Relaxed structures from a DFT study of interstitial H in amorphous Ga-Zn oxide (Ga:Zn = 1:1)

They can include metastable forms and reference structures, such as a clean host or a free molecule. Learned potentials proposed many of the starting structures, and made any amorphous part.

A periodic cell (Ga36HO90Zn36, charge +1), relaxed in r2SCAN:
163
Lattice="12.6926 0 0 0 12.6926 0 0 0 12.6926" pbc="T T T"
O 4.278 9.302 0.037
Zn 10.655 2.769 0.14
O 10.996 7.885 0.136
O 5.645 3.199 0.243
O 7.533 12.61 0.189
O 1.971 3.463 0.436
O 11.62 4.788 0.418
Ga 7.369 6.844 0.379
O 4.003 0.256 0.516
O 8.678 2.937 0.64
Zn 7.259 10.674 0.674
Ga 2.521 9.249 0.755
Ga 1.163 1.883 0.908
O 8.868 5.893 0.884
O 9.272 10.476 1.087
Ga 8.132 1.268 1.277
O 2.24 11.075 1.298
O 12.113 2.304 1.384
O 11.933 11.76 1.466
O 4.02 5.439 1.591
O 6.1 7.269 1.622
Ga 5.132 8.808 1.57
O 0.661 8.953 1.596
Ga 5.796 3.039 2.114
Zn 2.823 4.078 2.115
Ga 10.157 11.714 2.07
Ga 3.278 12.496 2.131
O 9.616 0.745 2.228
O 6.073 10.236 2.202
Ga 0.615 10.751 2.155
Zn 12.118 4.254 2.271
O 3.41 8.449 2.266
O 1.953 1.067 2.387
O 6.706 1.506 2.431
Zn 8.691 4.519 2.351
O 6.697 4.57 2.494
Ga 5.409 5.905 2.683
Ga 12.552 7.92 2.893
Zn 11.026 1.849 3.003
O 10.38 3.68 3.126
O 4.261 3.02 3.152
O 1.242 3.923 3.214
O 12.364 6.051 3.194
O 10.823 8.273 3.27
O 4.207 12.147 3.683
Zn 6.06 0.341 3.85
Ga 2.787 7.967 3.916
O 7.922 8.774 3.906
O 0.766 10.96 3.933
O 10.343 11.447 3.926
Zn 1.515 2.106 3.963
Zn 10.452 6.549 3.997
Ga 6.755 10.139 3.952
O 8.798 5.604 4.051
O 7.577 11.82 4.053
O 5.543 6.789 4.25
Zn 9.709 9.411 4.209
Ga 1.127 5.463 4.319
O 2.851 6.167 4.342
O 0.964 8.023 4.338
O 12.401 1.399 4.363
Zn 7.463 6.983 4.536
Zn 12.121 12.104 4.552
Ga 4.409 2.812 4.977
Zn 9.973 4.177 4.982
O 3.103 9.311 5.103
Ga 3.887 10.964 5.13
Ga 8.978 11.887 5.238
O 5.784 1.632 5.313
Zn 1.168 9.723 5.413
O 5.65 10.426 5.447
O 2.724 2.214 5.539
Zn 4.357 6.247 5.646
O 0.676 4.634 5.861
O 10.631 5.922 5.933
O 9.35 10.202 5.944
O 4.643 4.332 6.012
O 10.643 2.798 6.118
Ga 12.085 1.695 6.21
O 2.677 11.595 6.422
O 11.847 12.527 6.424
O 7.771 7.083 6.458
O 8.599 0.327 6.64
Zn 2.367 0.81 6.899
Zn 1.881 3.597 6.876
O 12.588 9.627 6.869
Ga 6.594 1.516 6.96
Zn 12.108 5.423 7.055
Ga 9.341 6.481 7.1
O 4.649 7.213 7.295
Zn 6.205 10.575 7.315
O 0.746 2.03 7.434
Zn 9.554 1.958 7.427
O 7.828 2.814 7.405
Ga 9.454 9.576 7.626
Ga 12.24 11.293 7.696
O 6.096 12.557 7.666
Ga 4.691 4.157 7.83
Zn 6.506 7.067 7.829
H 5.121 12.608 7.802
O 5.328 2.44 8.149
O 0.553 6.649 8.066
O 9.978 7.919 8.129
Ga 0.505 8.429 8.158
O 7.858 10.28 8.344
O 3.497 0.28 8.417
O 2.963 4.136 8.384
O 8.93 5.263 8.434
Ga 3.913 8.439 8.39
O 2.225 9.144 8.448
O 4.604 10.184 8.408
Ga 2.878 11.156 8.366
Zn 8.788 12.085 8.376
O 10.552 10.92 8.484
Ga 7.497 4.082 8.697
O 11.533 4.501 8.73
O 5.982 5.152 8.705
O 10.84 1.39 8.775
O 0.974 11.445 8.854
Zn 12.353 2.702 9.134
Ga 4.502 1.393 9.439
O 7.198 7.63 9.6
Zn 0.208 5.611 9.661
Ga 9.996 4.449 9.882
Zn 9.163 7.388 9.883
O 12.569 8.899 9.858
O 8.517 0.297 10.035
Ga 2.727 3.874 10.238
O 4.273 7.935 10.17
Zn 7.502 9.467 10.208
Zn 11.05 10.162 10.223
O 8.207 3.608 10.305
O 0.902 3.757 10.33
Zn 5.665 6.512 10.344
Ga 10.042 1.312 10.438
Ga 1.193 10.225 10.426
O 2.928 11.023 10.553
O 5.662 0.826 10.718
O 3.553 2.327 10.698
O 10.119 6.036 10.85
O 9.478 9.275 10.787
O 10.71 3.026 10.892
Zn 4.612 9.933 10.921
O 3.617 5.329 11
Zn 2.678 7.108 11.048
Ga 7.081 12.489 11.102
O 6.476 10.713 11.227
O 0.847 6.339 11.34
O 12.399 10.9 11.418
Zn 12.636 8.025 11.801
O 1.757 8.827 11.79
O 6.475 5.676 11.924
O 10.622 0.629 12.037
Zn 2.684 12.289 11.974
Zn 7.44 3.846 12.069
Zn 4.714 1.701 12.229
Zn 0.656 4.551 12.197
O 1.053 0.612 12.267
Ga 12.14 12.419 12.379
Zn 4.666 4.921 12.56
O 7.781 8.558 12.634
Ga 10.446 6.1 12.663
Ga 9.558 9.05 12.655

A periodic cell (Ga36HO90Zn36, charge +1), relaxed in HSE06:
163
Lattice="12.6926 0 0 0 12.6926 0 0 0 12.6926" pbc="T T T"
O 4.277 9.312 0.046
Zn 10.65 2.762 0.134
O 10.992 7.882 0.125
O 5.643 3.195 0.25
O 7.529 12.61 0.188
O 1.954 3.461 0.447
O 11.618 4.796 0.419
Ga 7.37 6.844 0.388
O 3.989 0.262 0.517
O 8.673 2.923 0.629
Zn 7.263 10.673 0.677
Ga 2.521 9.259 0.757
Ga 1.152 1.883 0.916
O 8.87 5.898 0.886
O 9.278 10.474 1.083
Ga 8.128 1.266 1.276
O 2.237 11.072 1.317
O 12.107 2.308 1.386
O 11.929 11.747 1.453
O 4.027 5.431 1.595
O 6.093 7.269 1.619
Ga 5.127 8.805 1.57
O 0.657 8.953 1.601
Ga 5.801 3.042 2.116
Zn 2.825 4.07 2.113
Ga 10.158 11.717 2.058
Ga 3.272 12.499 2.13
O 9.614 0.742 2.217
O 6.076 10.222 2.203
Ga 0.608 10.746 2.153
Zn 12.117 4.26 2.27
O 3.405 8.44 2.254
O 1.956 1.075 2.388
O 6.709 1.512 2.431
Zn 8.693 4.539 2.364
O 6.699 4.571 2.493
Ga 5.412 5.902 2.68
Ga 12.549 7.918 2.892
Zn 11.016 1.858 3.001
O 10.381 3.688 3.131
O 4.271 3.029 3.156
O 1.245 3.927 3.22
O 12.377 6.054 3.198
O 10.829 8.263 3.285
O 4.207 12.148 3.675
Zn 6.06 0.354 3.856
Ga 2.778 7.974 3.903
O 7.909 8.781 3.919
O 0.736 10.958 3.928
O 10.326 11.451 3.913
Zn 1.502 2.106 3.965
Zn 10.47 6.541 4.015
Ga 6.744 10.141 3.955
O 8.807 5.609 4.063
O 7.563 11.818 4.072
O 5.548 6.765 4.25
Zn 9.697 9.416 4.183
Ga 1.134 5.463 4.318
O 2.845 6.184 4.345
O 0.963 8.026 4.326
O 12.39 1.396 4.367
Zn 7.462 6.984 4.544
Zn 12.099 12.106 4.55
Ga 4.398 2.821 4.978
Zn 9.97 4.171 4.989
O 3.096 9.326 5.07
Ga 3.886 10.969 5.122
Ga 8.973 11.873 5.238
O 5.777 1.652 5.315
Zn 1.161 9.719 5.394
O 5.641 10.424 5.443
O 2.723 2.21 5.539
Zn 4.354 6.249 5.646
O 0.697 4.658 5.869
O 10.631 5.912 5.946
O 9.375 10.197 5.935
O 4.619 4.332 6.026
O 10.645 2.783 6.112
Ga 12.084 1.684 6.215
O 2.697 11.598 6.424
O 11.877 12.519 6.429
O 7.778 7.077 6.462
O 8.626 0.306 6.64
Zn 2.368 0.807 6.906
Zn 1.884 3.593 6.873
O 12.609 9.617 6.874
Ga 6.561 1.541 6.966
Zn 12.118 5.432 7.059
Ga 9.343 6.478 7.104
O 4.651 7.22 7.298
Zn 6.197 10.593 7.313
Zn 9.542 1.949 7.405
O 0.743 2.033 7.429
O 7.814 2.808 7.41
Ga 9.459 9.576 7.613
Ga 12.253 11.278 7.692
O 6.089 12.574 7.651
Ga 4.683 4.164 7.84
Zn 6.509 7.059 7.824
H 5.119 12.618 7.803
O 0.556 6.655 8.074
O 9.969 7.92 8.124
O 5.315 2.448 8.16
Ga 0.525 8.429 8.164
O 7.867 10.283 8.325
O 3.506 0.274 8.42
O 2.962 4.132 8.394
O 8.933 5.254 8.426
Ga 3.923 8.439 8.401
O 4.604 10.183 8.409
Ga 2.886 11.151 8.36
Zn 8.807 12.08 8.379
O 2.238 9.139 8.456
O 10.566 10.906 8.475
Ga 7.499 4.085 8.693
O 11.531 4.507 8.738
O 5.986 5.15 8.7
O 10.826 1.398 8.773
O 0.986 11.431 8.846
Zn 12.343 2.707 9.131
Ga 4.498 1.39 9.444
O 7.202 7.637 9.594
Zn 0.217 5.608 9.66
Ga 9.991 4.45 9.883
Zn 9.167 7.393 9.883
O 12.585 8.9 9.859
O 8.518 0.289 10.038
Ga 2.725 3.865 10.243
O 4.277 7.929 10.174
Zn 7.518 9.48 10.188
Zn 11.059 10.152 10.213
O 8.202 3.618 10.299
O 0.904 3.757 10.331
Zn 5.686 6.523 10.348
Ga 10.038 1.311 10.433
Ga 1.201 10.225 10.424
O 2.925 11.026 10.561
O 5.669 0.829 10.714
O 3.546 2.316 10.699
O 9.483 9.277 10.79
O 10.693 3.024 10.888
O 10.098 6.03 10.856
Zn 4.608 9.938 10.931
O 3.606 5.315 11.012
Zn 2.683 7.1 11.056
Ga 7.082 12.488 11.102
O 6.484 10.714 11.213
O 0.848 6.34 11.339
O 12.406 10.905 11.403
Zn 12.647 8.024 11.804
O 1.764 8.829 11.798
O 6.476 5.682 11.932
O 10.633 0.627 12.02
Zn 2.675 12.305 11.97
Zn 7.439 3.842 12.066
Zn 4.721 1.697 12.225
Zn 0.654 4.554 12.195
O 1.044 0.614 12.278
Ga 12.14 12.413 12.372
Zn 4.672 4.92 12.563
O 7.791 8.55 12.642
Ga 10.443 6.1 12.661
Ga 9.559 9.047 12.655

A periodic cell (Ga36O90Zn36), relaxed in r2SCAN:
162
Lattice="12.6926 0 0 0 12.6926 0 0 0 12.6926" pbc="T T T"
O 4.274 9.291 0.039
Zn 10.641 2.716 0.114
O 11.004 7.848 0.136
O 5.636 3.175 0.217
O 7.54 12.547 0.249
O 1.972 3.42 0.405
O 11.631 4.767 0.388
Ga 7.36 6.821 0.369
O 3.962 0.317 0.48
O 8.662 2.904 0.626
Ga 2.509 9.238 0.735
Zn 7.276 10.6 0.713
Ga 1.141 1.856 0.891
O 8.861 5.862 0.866
O 9.303 10.448 1.092
Ga 8.126 1.242 1.293
O 2.246 11.066 1.282
O 12.098 2.294 1.371
O 11.946 11.763 1.468
O 3.998 5.413 1.561
O 6.077 7.242 1.6
Ga 5.113 8.787 1.578
O 0.648 8.963 1.599
Ga 5.773 3.012 2.084
Zn 2.807 4.046 2.085
Ga 10.171 11.697 2.071
Ga 3.266 12.509 2.09
O 9.623 0.729 2.227
Zn 12.101 4.252 2.243
O 3.383 8.419 2.246
O 6.056 10.201 2.236
Ga 0.631 10.758 2.157
Zn 8.671 4.493 2.33
O 1.917 1.05 2.379
O 6.706 1.503 2.442
O 6.672 4.547 2.477
Ga 5.38 5.88 2.659
Ga 12.529 7.936 2.892
Zn 11.019 1.847 2.998
O 4.242 3.001 3.13
O 10.37 3.678 3.114
O 1.224 3.919 3.185
O 12.351 6.061 3.174
O 10.791 8.271 3.262
O 4.191 12.161 3.642
Zn 6.059 0.316 3.843
Ga 2.755 7.976 3.904
O 0.802 10.988 3.93
O 10.366 11.427 3.919
Zn 1.491 2.101 3.951
O 8.778 5.593 4.017
Zn 10.433 6.537 3.974
O 7.888 8.768 3.952
Ga 6.735 10.146 3.996
O 7.595 11.808 4.011
O 5.507 6.785 4.214
Zn 9.691 9.386 4.246
Ga 1.103 5.453 4.296
O 2.815 6.176 4.336
O 0.94 8.059 4.334
O 12.379 1.402 4.36
Zn 7.429 6.956 4.511
Zn 12.133 12.101 4.554
Ga 4.39 2.804 4.961
Zn 9.942 4.177 4.973
O 3.122 9.32 5.074
Ga 3.851 11.004 5.103
Ga 8.993 11.89 5.211
O 5.742 1.597 5.298
Zn 1.188 9.756 5.426
O 2.702 2.218 5.52
O 5.629 10.564 5.473
Zn 4.337 6.259 5.629
O 0.631 4.621 5.826
O 10.596 5.939 5.916
O 9.331 10.218 5.946
O 4.627 4.344 5.97
O 10.632 2.82 6.118
Ga 12.061 1.695 6.21
O 7.7 6.977 6.427
O 2.638 11.596 6.401
O 11.882 12.523 6.42
O 8.624 0.364 6.556
Zn 1.859 3.613 6.849
Zn 2.356 0.829 6.906
O 12.586 9.619 6.85
Ga 6.534 1.542 6.955
Zn 12.057 5.389 7.035
Ga 9.311 6.524 7.081
O 4.628 7.245 7.268
Zn 9.533 1.937 7.406
O 0.729 2.056 7.411
O 7.812 2.832 7.379
Zn 6.023 10.848 7.382
Ga 9.407 9.697 7.67
Ga 12.205 11.274 7.702
Ga 4.656 4.184 7.799
Zn 6.48 7.111 7.824
O 6.255 0.033 7.969
O 0.51 6.631 8.021
O 5.25 2.465 8.051
O 9.888 7.981 8.099
Ga 0.469 8.41 8.14
O 2.921 4.24 8.33
O 7.761 10.3 8.338
Zn 8.214 12.251 8.333
O 8.942 5.289 8.422
Ga 3.882 8.442 8.39
O 4.533 10.204 8.447
Ga 2.832 11.18 8.373
O 3.295 0.297 8.499
O 2.185 9.11 8.461
O 10.571 10.909 8.514
O 10.853 1.407 8.741
Ga 7.495 4.119 8.652
O 11.531 4.484 8.729
O 5.962 5.162 8.676
O 0.935 11.395 8.872
Zn 12.361 2.685 9.114
Ga 4.676 1.179 9.265
Zn 0.249 5.572 9.613
O 7.178 7.623 9.598
Ga 9.986 4.431 9.869
Zn 9.153 7.376 9.857
O 12.545 8.846 9.859
O 8.535 0.243 10.091
Ga 2.769 3.796 10.163
O 4.261 7.911 10.159
Zn 7.494 9.469 10.177
Zn 11.033 10.146 10.217
O 8.182 3.632 10.272
O 0.934 3.708 10.296
Zn 5.652 6.484 10.323
Ga 10.067 1.252 10.396
Ga 1.179 10.169 10.42
O 3.679 2.286 10.509
O 2.902 10.981 10.576
O 5.687 0.761 10.729
O 10.102 6.022 10.836
O 9.462 9.243 10.793
O 10.674 2.995 10.879
Zn 4.603 9.92 10.921
O 3.613 5.279 10.969
Zn 2.677 7.058 11.029
Ga 7.099 12.445 11.165
O 0.847 6.293 11.304
O 6.478 10.67 11.257
O 12.393 10.833 11.441
Zn 12.623 7.971 11.763
O 1.749 8.769 11.787
O 6.467 5.661 11.91
Zn 2.687 12.313 11.915
O 10.645 0.604 12.014
Zn 7.428 3.813 12.04
Zn 4.668 1.73 12.108
O 1.04 0.599 12.239
Zn 0.664 4.504 12.151
Ga 12.147 12.373 12.365
Zn 4.657 4.894 12.532
Ga 10.441 6.068 12.643
O 7.795 8.542 12.691
Ga 9.574 9.022 12.655

A periodic cell (Ga36HO90Zn36, charge -1), relaxed in r2SCAN:
163
Lattice="12.6926 0 0 0 12.6926 0 0 0 12.6926" pbc="T T T"
Zn 10.725 2.772 0.142
O 4.284 9.357 0.106
O 5.592 3.023 0.171
O 10.992 7.855 0.162
O 4.318 12.599 0.323
O 7.633 12.676 0.257
O 2.008 3.416 0.38
O 11.657 4.791 0.439
Ga 7.364 6.788 0.352
O 8.735 2.969 0.644
Zn 7.322 10.707 0.693
Ga 1.208 1.811 0.764
Ga 2.526 9.204 0.832
O 8.877 5.873 0.885
O 9.316 10.465 1.081
Ga 8.25 1.31 1.33
O 12.202 2.289 1.358
O 2.238 10.998 1.364
O 4.026 5.367 1.558
O 6.088 7.234 1.587
Ga 5.156 8.797 1.599
O 11.976 11.816 1.555
O 0.679 8.928 1.715
Ga 3.398 12.381 1.874
Ga 5.802 2.987 2.047
Zn 2.854 3.981 2.074
Ga 10.189 11.674 2.122
O 2.145 1.053 2.184
O 6.212 10.149 2.206
Ga 0.638 10.748 2.227
O 9.707 0.733 2.278
Zn 12.2 4.267 2.286
O 6.708 4.541 2.345
Zn 8.724 4.468 2.306
O 3.454 8.415 2.346
O 6.845 1.577 2.479
Ga 5.413 5.857 2.639
Zn 11.142 1.833 2.993
O 4.304 2.979 3.142
O 10.471 3.665 3.106
Ga 12.643 7.942 3.08
O 1.315 3.866 3.23
O 12.492 6.058 3.275
O 10.888 8.238 3.378
O 4.392 12.091 3.408
Zn 6.149 0.288 3.731
Zn 1.605 1.963 3.837
O 8.064 8.673 3.907
Ga 6.94 10.073 3.931
O 8.835 5.525 4.017
Zn 10.481 6.502 4.01
Ga 2.808 8.1 4.047
O 0.787 11.009 3.99
O 10.379 11.371 3.963
O 7.696 11.795 3.96
O 5.607 6.651 4.24
Ga 1.237 5.398 4.349
O 12.492 1.356 4.351
O 2.872 6.262 4.389
Zn 9.814 9.356 4.382
Zn 7.503 6.912 4.528
O 1.016 8.174 4.528
Zn 12.115 12.056 4.655
Ga 4.428 2.701 4.968
Zn 9.972 4.146 4.967
Ga 4.159 11.08 5.001
O 3.176 9.545 5.109
O 5.846 1.558 5.239
Ga 9.016 11.882 5.249
O 5.85 10.37 5.398
O 2.732 2.065 5.489
Zn 1.231 9.917 5.607
Zn 4.404 6.191 5.658
O 0.737 4.614 5.895
O 4.541 4.247 6.004
O 10.626 5.918 5.954
O 9.275 10.215 6.018
H 3.881 12.218 6.038
O 10.628 2.759 6.067
Ga 12.077 1.665 6.179
O 7.73 6.939 6.452
O 11.636 12.549 6.455
O 8.528 0.37 6.575
Zn 2.295 0.638 6.811
Zn 1.917 3.474 6.836
Ga 6.674 1.45 6.87
O 1.6 11.52 6.86
Zn 12.137 5.439 7.04
O 12.464 9.592 6.989
Ga 9.342 6.515 7.125
O 4.651 7.292 7.221
Zn 6.074 10.671 7.334
Zn 9.569 1.919 7.418
O 0.713 2 7.414
O 7.847 2.813 7.372
Ga 12.378 11.365 7.725
Ga 4.661 4.034 7.832
Zn 6.473 7.13 7.821
Ga 9.486 9.718 7.754
O 6.243 12.623 7.912
O 5.29 2.318 8.004
O 0.532 6.649 8.104
O 9.909 7.974 8.142
O 4.435 10.194 8.226
Ga 0.408 8.43 8.259
O 2.938 4.006 8.392
O 8.939 5.273 8.444
Ga 3.873 8.429 8.433
O 7.773 10.263 8.414
Ga 2.678 11.028 8.45
Zn 8.287 12.168 8.372
O 3.218 0.194 8.533
O 2.145 9.117 8.54
O 10.602 10.991 8.545
Ga 7.511 4.086 8.649
O 11.523 4.505 8.723
O 5.952 5.078 8.652
O 10.854 1.445 8.772
Ga 4.886 0.808 8.996
Zn 12.347 2.709 9.071
O 0.769 11.534 9.293
Zn 0.241 5.546 9.65
O 7.153 7.62 9.617
Ga 9.984 4.455 9.883
Zn 9.146 7.446 9.91
O 4.16 7.583 10.044
O 12.547 8.86 9.989
O 8.545 0.337 10.058
Ga 2.72 3.602 10.224
Zn 11.072 10.218 10.235
O 8.185 3.601 10.277
O 0.878 3.662 10.32
Zn 5.66 6.401 10.301
Zn 7.362 9.449 10.312
Ga 10.094 1.3 10.432
Zn 2.161 0.317 10.496
O 5.695 0.734 10.624
O 3.325 1.924 10.616
O 2.861 11.119 10.611
Ga 1.173 10.19 10.691
O 9.46 9.308 10.78
O 10.68 3.041 10.915
O 10.088 6.042 10.857
O 3.57 5.045 11.006
Zn 2.655 6.927 10.973
Ga 7.18 12.554 11.191
O 0.85 6.277 11.34
O 6.532 10.803 11.415
O 12.303 10.712 11.694
Zn 12.637 7.972 11.847
Zn 4.47 11.002 11.783
O 6.462 5.594 11.916
O 1.771 8.745 11.884
O 10.636 0.619 12.045
Zn 7.429 3.777 12.046
O 0.963 0.632 12.063
Zn 4.603 1.543 12.061
Zn 0.678 4.502 12.178
Ga 12.124 12.359 12.423
Zn 4.656 4.79 12.534
O 7.813 8.485 12.589
Ga 9.578 9.036 12.629
Ga 10.45 6.081 12.665

A periodic cell (Ga36HO90Zn36, charge -1), relaxed in HSE06:
163
Lattice="12.6926 0 0 0 12.6926 0 0 0 12.6926" pbc="T T T"
Zn 10.721 2.771 0.136
O 4.279 9.363 0.111
O 5.593 3.021 0.178
O 10.988 7.851 0.155
O 4.303 12.603 0.326
O 7.631 12.681 0.257
O 1.992 3.414 0.394
O 11.655 4.795 0.437
Ga 7.365 6.786 0.359
O 8.732 2.963 0.641
Zn 7.326 10.707 0.694
Ga 1.199 1.811 0.773
Ga 2.524 9.21 0.835
O 8.877 5.871 0.88
O 9.319 10.463 1.078
Ga 8.245 1.313 1.331
O 12.195 2.289 1.357
O 2.238 10.994 1.388
O 11.971 11.802 1.541
O 4.035 5.356 1.563
O 6.082 7.232 1.583
Ga 5.15 8.791 1.594
O 0.675 8.927 1.719
Ga 3.391 12.385 1.877
Ga 5.804 2.993 2.05
Zn 2.855 3.975 2.076
Ga 10.188 11.679 2.109
O 2.143 1.058 2.188
O 6.209 10.136 2.202
Ga 0.63 10.742 2.225
O 9.705 0.733 2.267
Zn 12.199 4.273 2.284
O 6.709 4.542 2.347
Zn 8.726 4.482 2.314
O 3.449 8.406 2.334
O 6.844 1.584 2.477
Ga 5.417 5.855 2.636
Zn 11.134 1.842 2.99
O 4.312 2.982 3.147
O 10.473 3.673 3.11
Ga 12.64 7.945 3.082
O 1.315 3.874 3.236
O 12.498 6.062 3.277
O 10.895 8.234 3.399
O 4.391 12.093 3.405
Zn 6.142 0.303 3.735
Zn 1.597 1.968 3.843
O 8.05 8.681 3.917
Ga 6.924 10.073 3.927
O 8.845 5.531 4.022
Zn 10.499 6.497 4.027
Ga 2.804 8.101 4.032
O 0.743 10.99 3.987
O 10.354 11.384 3.953
O 7.674 11.792 3.971
O 5.611 6.631 4.239
Ga 1.242 5.407 4.347
O 12.485 1.35 4.352
O 2.872 6.272 4.39
Zn 9.799 9.369 4.36
Zn 7.503 6.911 4.532
O 1.021 8.168 4.517
Zn 12.09 12.059 4.65
Ga 4.423 2.707 4.972
Zn 9.969 4.141 4.971
Ga 4.157 11.08 4.991
O 3.173 9.551 5.077
O 5.842 1.572 5.245
Ga 8.994 11.876 5.247
O 5.84 10.362 5.392
O 2.734 2.066 5.491
Zn 1.237 9.917 5.595
Zn 4.403 6.191 5.658
O 0.758 4.641 5.901
O 4.533 4.244 6.015
O 10.623 5.907 5.966
O 9.286 10.222 6.014
H 3.905 12.216 6.04
O 10.632 2.742 6.054
Ga 12.079 1.655 6.18
O 7.736 6.927 6.453
O 11.662 12.544 6.464
O 8.524 0.368 6.571
Zn 2.289 0.642 6.828
Zn 1.922 3.48 6.832
Ga 6.669 1.462 6.87
O 1.621 11.515 6.858
Zn 12.146 5.449 7.043
O 12.49 9.583 6.99
Ga 9.342 6.512 7.129
O 4.651 7.298 7.224
Zn 6.059 10.68 7.327
Zn 9.566 1.916 7.4
O 0.711 2.01 7.406
O 7.843 2.814 7.373
Ga 9.487 9.724 7.747
Ga 12.392 11.348 7.72
Ga 4.664 4.03 7.838
Zn 6.475 7.123 7.813
O 6.241 12.632 7.903
O 5.299 2.321 8.017
O 0.533 6.654 8.113
O 9.895 7.978 8.133
O 4.433 10.19 8.232
Ga 0.427 8.43 8.265
O 2.947 3.994 8.398
O 8.94 5.269 8.442
Ga 3.878 8.427 8.442
O 7.777 10.271 8.402
Ga 2.678 11.028 8.448
Zn 8.265 12.175 8.371
O 3.228 0.191 8.538
O 10.62 10.97 8.537
Ga 7.513 4.087 8.646
O 2.156 9.114 8.55
O 11.518 4.513 8.729
O 5.955 5.073 8.65
O 10.841 1.456 8.771
Ga 4.89 0.807 8.993
Zn 12.337 2.718 9.063
O 0.783 11.516 9.278
O 7.156 7.627 9.609
Zn 0.24 5.546 9.652
Ga 9.979 4.457 9.886
Zn 9.15 7.449 9.907
O 4.164 7.572 10.043
O 12.56 8.857 9.989
O 8.539 0.339 10.06
Ga 2.716 3.599 10.225
Zn 11.079 10.205 10.23
O 8.18 3.61 10.273
O 0.878 3.663 10.317
Zn 5.68 6.414 10.301
Zn 7.377 9.461 10.3
Ga 10.09 1.3 10.426
Zn 2.178 0.311 10.518
O 5.692 0.716 10.621
O 3.323 1.928 10.625
O 2.859 11.118 10.616
Ga 1.179 10.186 10.686
O 9.463 9.306 10.785
O 10.664 3.039 10.911
O 10.075 6.037 10.861
O 3.553 5.036 11.022
Zn 2.662 6.919 10.985
Ga 7.181 12.554 11.196
O 0.848 6.279 11.34
O 6.543 10.804 11.416
O 12.314 10.719 11.677
Zn 12.644 7.973 11.848
Zn 4.471 11.005 11.79
O 6.461 5.6 11.921
O 1.774 8.75 11.892
O 10.647 0.614 12.024
Zn 7.432 3.781 12.046
O 0.964 0.632 12.075
Zn 4.611 1.542 12.059
Zn 0.68 4.505 12.175
Ga 12.128 12.356 12.415
Zn 4.663 4.788 12.534
O 7.824 8.473 12.595
Ga 9.578 9.032 12.631
Ga 10.449 6.08 12.663
